Relaxed structures: R3m InSe(0001) on R-3m KNdTe2(10-11)

11 cells of InSe(0001) on 4 of KNdTe2(10-11), with [4-510] along [2-31-1]; the film is strained by +1.1% and −3.0% in the plane and +0.7% along its normal. The learned potential PET-MAD placed the film on the substrate, for up to three pairs of terminations. DFT then relaxed up to 6 Å on each side of the interface, with the rest of the substrate held and the rest of the film rigid, and the same atoms of each slab alone.

The interface (66 In, 24 K, 24 Nd, 66 Se and 48 Te atoms), relaxed in r2SCAN+rVV10:
228
Lattice="-6.8934 -8.223 0 11.489 -8.223 0 0 0 64" pbc="T T F"
K 6.87 -11.929 7.748
K 4.572 -3.706 7.748
Te -0.022 -9.602 8.527
Te 9.169 -9.602 8.527
Te -4.578 -9.547 8.498
Te 4.613 -9.547 8.498
Nd 4.573 -16.15 9.749
Nd 2.275 -7.927 9.749
Nd -2.282 -7.875 9.804
Nd 6.909 -7.875 9.804
Te -4.618 -5.757 10.62
Te 4.574 -5.757 10.62
Te 2.311 -14.033 10.675
Te 0.013 -5.809 10.675
K 0.033 -11.512 11.543
K 4.56 -11.496 11.533
K -2.265 -3.289 11.543
K 2.262 -3.273 11.533
Te -2.309 -9.079 12.686
Te 2.303 -9.069 12.675
Te 6.882 -9.079 12.686
Te 0.005 -0.846 12.675
Nd -4.596 -7.001 13.657
Nd 0 -7.001 13.657
Nd 4.596 -7.001 13.657
Nd 9.191 -7.001 13.657
Te 4.596 -13.261 14.681
Te -2.298 -5.038 14.681
Te 2.298 -5.038 14.681
Te 6.893 -5.038 14.681
K -2.298 -10.791 15.621
K 2.298 -10.791 15.621
K 6.893 -10.791 15.621
K 0 -2.568 15.621
Te -4.596 -8.321 16.562
Te 0 -8.321 16.562
Te 4.596 -8.321 16.562
Te 9.191 -8.321 16.562
Nd 4.596 -14.582 17.585
Nd -2.298 -6.359 17.585
Nd 2.298 -6.359 17.585
Nd 6.893 -6.359 17.585
Te 2.298 -12.619 18.608
Te 6.893 -12.619 18.608
Te 0 -4.396 18.608
Te 4.596 -4.396 18.608
K 0 -10.149 19.549
K 4.596 -10.149 19.549
K 9.191 -10.149 19.549
K 2.298 -1.926 19.549
Te 4.596 -15.902 20.489
Te -2.298 -7.679 20.489
Te 2.298 -7.679 20.489
Te 6.893 -7.679 20.489
Nd 2.298 -13.94 21.513
Nd -4.596 -5.717 21.513
Nd 0 -5.717 21.513
Nd 4.596 -5.717 21.513
Te 0 -11.977 22.536
Te 4.596 -11.977 22.536
Te -2.298 -3.754 22.536
Te 2.298 -3.754 22.536
K -2.298 -9.507 23.477
K 2.298 -9.507 23.477
K 6.893 -9.507 23.477
K 0 -1.284 23.477
Te -4.596 -7.037 24.417
Te 0 -7.037 24.417
Te 4.596 -7.037 24.417
Te 9.191 -7.037 24.417
Nd 4.596 -13.298 25.441
Nd -2.298 -5.075 25.441
Nd 2.298 -5.075 25.441
Nd 6.893 -5.075 25.441
Te -2.295 -11.258 26.376
Te 2.294 -11.258 26.367
Te 6.901 -11.254 26.369
Te -0.005 -3.044 26.371
K -4.648 -8.783 27.543
K 4.567 -8.772 27.529
K 9.245 -8.792 27.538
K 0.033 -8.798 27.554
Te 4.584 -14.486 28.403
Te -2.301 -6.313 28.411
Te 2.285 -6.292 28.38
Te 6.921 -6.3 28.4
Nd 2.33 -12.37 29.212
Nd 6.873 -12.405 29.198
Nd 0.019 -4.195 29.203
Nd 4.571 -4.224 29.19
Te -0.026 -10.826 30.485
Te 9.209 -10.811 30.467
Te 4.613 -10.724 30.453
Te 2.3 -2.572 30.468
K -2.353 -8.401 31.237
K 7.039 -8.296 31.237
Se 1.719 -10.219 33.809
Se 0.627 -3.518 33.831
Se 4.201 -13.235 33.854
Se -2.279 -10.962 33.863
Se 9.629 -8.722 33.86
Se -4.762 -7.977 33.877
Se -0.799 -7.235 33.946
Se 3.183 -6.479 33.856
Se 7.137 -5.742 33.875
Se -3.34 -4.255 33.863
Se 5.663 -9.471 33.968
In -0.075 -11.649 35.124
In 2.808 -4.207 35.139
In 0.329 -1.254 35.13
In 2.435 -14.691 35.18
In 6.378 -13.927 35.176
In 3.835 -10.981 35.157
In 7.874 -10.211 35.179
In -2.607 -8.725 35.214
In 1.433 -7.985 35.159
In 5.342 -7.175 35.205
In -1.155 -4.926 35.176
In -0.088 -11.7 37.932
In 3.878 -10.955 37.946
In 1.375 -7.962 37.949
In 2.831 -4.224 37.938
In 0.326 -1.234 37.938
In 2.414 -14.686 37.958
In 6.381 -13.941 37.955
In 7.853 -10.206 37.958
In -2.598 -8.708 37.979
In 5.34 -7.206 37.972
In -1.139 -4.969 37.955
Se 4.203 -13.221 39.239
Se -2.273 -10.979 39.239
Se 1.696 -10.231 39.239
Se 5.665 -9.484 39.239
Se 9.634 -8.736 39.239
Se -4.779 -7.989 39.239
Se -0.81 -7.241 39.239
Se 3.158 -6.494 39.239
Se 7.127 -5.746 39.239
Se -3.317 -4.251 39.239
Se 0.652 -3.503 39.239
Se 4.548 -15.467 42.362
Se 2.042 -12.477 42.362
Se 6.011 -11.73 42.362
Se -0.465 -9.487 42.362
Se 3.504 -8.74 42.362
Se 7.473 -7.992 42.362
Se -2.972 -6.497 42.362
Se 0.997 -5.749 42.362
Se 4.966 -5.002 42.362
Se -1.51 -2.759 42.362
Se 2.459 -2.012 42.362
In 4.223 -13.197 43.652
In -2.252 -10.955 43.652
In 1.717 -10.207 43.652
In 5.685 -9.46 43.652
In 9.654 -8.712 43.652
In -4.759 -7.965 43.652
In -0.79 -7.217 43.652
In 3.179 -6.47 43.652
In 7.148 -5.722 43.652
In -3.297 -4.227 43.652
In 0.672 -3.479 43.652
In 4.225 -13.195 46.441
In -2.251 -10.953 46.441
In 1.718 -10.205 46.441
In 5.687 -9.457 46.441
In 9.656 -8.71 46.441
In -4.758 -7.962 46.441
In -0.789 -7.215 46.441
In 3.18 -6.467 46.441
In 7.149 -5.72 46.441
In -3.295 -4.225 46.441
In 0.674 -3.477 46.441
Se 4.551 -15.464 47.731
Se 2.044 -12.474 47.731
Se 6.013 -11.726 47.731
Se -0.462 -9.484 47.731
Se 3.507 -8.736 47.731
Se 7.476 -7.989 47.731
Se -2.969 -6.494 47.731
Se 1 -5.746 47.731
Se 4.969 -4.998 47.731
Se -1.507 -2.756 47.731
Se 2.462 -2.008 47.731
Se 2.39 -14.72 50.854
Se 6.359 -13.972 50.854
Se -0.117 -11.73 50.854
Se 3.852 -10.982 50.854
Se 7.821 -10.235 50.854
Se -2.624 -8.74 50.854
Se 1.345 -7.992 50.854
Se 5.314 -7.245 50.854
Se -1.161 -5.002 50.854
Se 2.808 -4.254 50.854
Se 0.301 -1.264 50.854
In 4.571 -15.44 52.144
In 2.065 -12.45 52.144
In 6.034 -11.702 52.144
In -0.442 -9.46 52.144
In 3.527 -8.712 52.144
In 7.496 -7.964 52.144
In -2.949 -6.47 52.144
In 1.02 -5.722 52.144
In 4.989 -4.974 52.144
In -1.486 -2.732 52.144
In 2.482 -1.984 52.144
In 4.574 -15.439 54.933
In 2.068 -12.449 54.933
In 6.037 -11.701 54.933
In -0.439 -9.459 54.933
In 3.53 -8.711 54.933
In 7.499 -7.963 54.933
In -2.946 -6.468 54.933
In 1.023 -5.721 54.933
In 4.992 -4.973 54.933
In -1.484 -2.731 54.933
In 2.486 -1.983 54.933
Se 2.394 -14.717 56.227
Se 6.363 -13.97 56.227
Se -0.113 -11.727 56.227
Se 3.856 -10.979 56.227
Se 7.825 -10.232 56.227
Se -2.619 -8.737 56.227
Se 1.35 -7.989 56.227
Se 5.319 -7.242 56.227
Se -1.157 -4.999 56.227
Se 2.812 -4.252 56.227
Se 0.305 -1.261 56.227

The strained slab of R3m InSe(0001) alone (66 In and 66 Se atoms), relaxed in r2SCAN+rVV10:
132
Lattice="-6.8934 -8.223 0 11.489 -8.223 0 0 0 35.84" pbc="T T F"
Se 4.206 -13.223 6.741
Se -2.269 -10.98 6.741
Se 1.699 -10.233 6.742
Se 5.668 -9.486 6.741
Se 9.638 -8.738 6.742
Se -4.777 -7.989 6.742
Se -0.808 -7.242 6.741
Se 3.161 -6.495 6.741
Se 7.13 -5.748 6.742
Se -3.314 -4.252 6.741
Se 0.655 -3.506 6.741
In 2.418 -14.691 8.034
In 6.386 -13.941 8.034
In -0.089 -11.701 8.034
In 3.88 -10.953 8.034
In 7.849 -10.205 8.034
In -2.595 -8.71 8.034
In 1.373 -7.962 8.034
In 5.342 -7.216 8.034
In -1.134 -4.972 8.034
In 2.835 -4.224 8.034
In 0.328 -1.236 8.034
In 2.413 -14.693 10.824
In 6.381 -13.945 10.824
In -0.094 -11.703 10.824
In 3.875 -10.955 10.824
In 7.844 -10.208 10.824
In -2.601 -8.713 10.824
In 1.368 -7.964 10.824
In 5.337 -7.217 10.824
In -1.139 -4.975 10.824
In 2.83 -4.227 10.824
In 0.323 -1.237 10.825
Se 4.199 -13.225 12.112
Se -2.277 -10.982 12.112
Se 1.692 -10.235 12.112
Se 5.661 -9.487 12.112
Se 9.63 -8.74 12.112
Se -4.784 -7.992 12.112
Se -0.815 -7.245 12.112
Se 3.154 -6.497 12.112
Se 7.123 -5.749 12.112
Se -3.321 -4.254 12.112
Se 0.648 -3.507 12.112
Se 4.544 -15.471 15.235
Se 2.037 -12.481 15.235
Se 6.006 -11.733 15.235
Se -0.469 -9.491 15.235
Se 3.5 -8.743 15.235
Se 7.469 -7.995 15.235
Se -2.976 -6.5 15.235
Se 0.993 -5.753 15.235
Se 4.962 -5.005 15.235
Se -1.514 -2.763 15.235
Se 2.455 -2.015 15.235
In 4.219 -13.201 16.525
In -2.257 -10.958 16.525
In 1.712 -10.211 16.525
In 5.681 -9.463 16.525
In 9.65 -8.715 16.525
In -4.763 -7.968 16.525
In -0.794 -7.22 16.525
In 3.175 -6.473 16.525
In 7.144 -5.725 16.525
In -3.301 -4.23 16.525
In 0.668 -3.483 16.525
In 4.221 -13.199 19.313
In -2.255 -10.956 19.313
In 1.714 -10.208 19.313
In 5.683 -9.461 19.313
In 9.652 -8.713 19.313
In -4.762 -7.966 19.313
In -0.793 -7.218 19.313
In 3.176 -6.471 19.313
In 7.145 -5.723 19.313
In -3.299 -4.228 19.313
In 0.67 -3.481 19.313
Se 4.547 -15.467 20.604
Se 2.04 -12.477 20.604
Se 6.009 -11.73 20.604
Se -0.466 -9.487 20.604
Se 3.503 -8.74 20.604
Se 7.471 -7.992 20.604
Se -2.973 -6.497 20.604
Se 0.996 -5.749 20.604
Se 4.965 -5.002 20.604
Se -1.511 -2.759 20.604
Se 2.458 -2.012 20.604
Se 2.386 -14.723 23.727
Se 6.355 -13.976 23.727
Se -0.121 -11.733 23.727
Se 3.848 -10.986 23.727
Se 7.817 -10.238 23.727
Se -2.628 -8.743 23.727
Se 1.341 -7.996 23.727
Se 5.31 -7.248 23.727
Se -1.166 -5.005 23.727
Se 2.804 -4.258 23.727
Se 0.297 -1.268 23.727
In 4.567 -15.443 25.017
In 2.061 -12.453 25.017
In 6.03 -11.706 25.017
In -0.446 -9.463 25.017
In 3.523 -8.716 25.017
In 7.492 -7.968 25.017
In -2.953 -6.473 25.017
In 1.016 -5.725 25.017
In 4.985 -4.978 25.017
In -1.491 -2.735 25.017
In 2.478 -1.988 25.017
In 4.57 -15.442 27.806
In 2.064 -12.452 27.806
In 6.032 -11.705 27.806
In -0.443 -9.462 27.806
In 3.526 -8.714 27.806
In 7.495 -7.967 27.806
In -2.95 -6.472 27.806
In 1.019 -5.724 27.806
In 4.988 -4.977 27.806
In -1.488 -2.734 27.806
In 2.481 -1.987 27.806
Se 2.39 -14.721 29.099
Se 6.359 -13.973 29.099
Se -0.117 -11.73 29.099
Se 3.852 -10.983 29.099
Se 7.821 -10.235 29.099
Se -2.624 -8.74 29.099
Se 1.345 -7.993 29.099
Se 5.314 -7.245 29.099
Se -1.161 -5.003 29.099
Se 2.808 -4.255 29.099
Se 0.301 -1.265 29.099
